Relaxed crystal structures

LiCu3S3 (R-3), relaxed in r2SCAN:
{"group": "R-3", "cell": {"a": 6.483, "c": 18.818}, "sites": [["Li", "6c", 0, 0, 0.1661], ["Cu", "18f", 0.0003, 0.3289, 0.6208], ["S", "18f", 0.0004, 0.3371, 0.4149]]}

LiCu3S3 (R3m), relaxed in r2SCAN:
{"group": "R3m", "cell": {"a": 3.767, "c": 31.057}, "sites": [["Li", "3a", 0, 0, 0.6353], ["Cu", "3a", 0, 0, 0.0893], ["Cu", "3a", 0, 0, 0.8874], ["Cu", "3a", 0, 0, 0.3658], ["S", "3a", 0, 0, 0.0087], ["S", "3a", 0, 0, 0.4397], ["S", "3a", 0, 0, 0.5592]]}

Cu2ZnS3 (P63/mmc), no spin, relaxed in r2SCAN:
{"group": "P6_3/mmc", "cell": {"a": 3.864, "c": 16.339}, "sites": [["Zn", "2d", "1/3", "2/3", 0.75], ["Cu", "4f", "1/3", "2/3", 0.0991], ["S", "2c", "1/3", "2/3", 0.25], ["S", "4e", 0, 0, 0.0666]]}

CuPtS2 (Pmna), relaxed in r2SCAN:
{"group": "Pmna", "cell": {"a": 6.089, "b": 4.822, "c": 4.979}, "sites": [["Cu", "2a", 0, 0, 0], ["Pt", "2c", 0.5, 0.5, 0], ["S", "4g", 0.25, 0.2448, 0.25]]}

CuPtS2 (C2/m), relaxed in r2SCAN:
{"group": "C2/m", "cell": {"a": 11.65, "b": 3.587, "c": 7.502, "beta": 115.04}, "sites": [["Pt", "2a", 0, 0, 0], ["Pt", "2d", 0, 0.5, 0.5], ["Cu", "4i", 0.1496, 0, 0.7792], ["S", "4i", 0.6454, 0, 0.0379], ["S", "4i", 0.0698, 0, 0.3635]]}

Cu4ZrS4 (I-42m), relaxed in r2SCAN:
{"group": "I-42m", "cell": {"a": 5.545, "c": 10.742}, "sites": [["Cu", "4c", 0, 0.5, 0], ["Cu", "4e", 0, 0, 0.2608], ["Zr", "2a", 0, 0, 0], ["S", "8i", 0.2486, 0.2486, 0.3719]]}

Cu3NbS4 (P-43m), relaxed in r2SCANh:
{"group": "P-43m", "cell": {"a": 5.498}, "sites": [["Cu", "3c", 0, 0.5, 0.5], ["Nb", "1b", 0.5, 0.5, 0.5], ["S", "4e", 0.2583, 0.2583, 0.2583]]}

Cu4TiS4 (I-42m), relaxed in r2SCAN:
{"group": "I-42m", "cell": {"a": 5.414, "c": 10.55}, "sites": [["Cu", "4c", 0, 0.5, 0], ["Cu", "4e", 0, 0, 0.2586], ["Ti", "2a", 0, 0, 0], ["S", "8i", 0.2559, 0.2559, 0.3747]]}
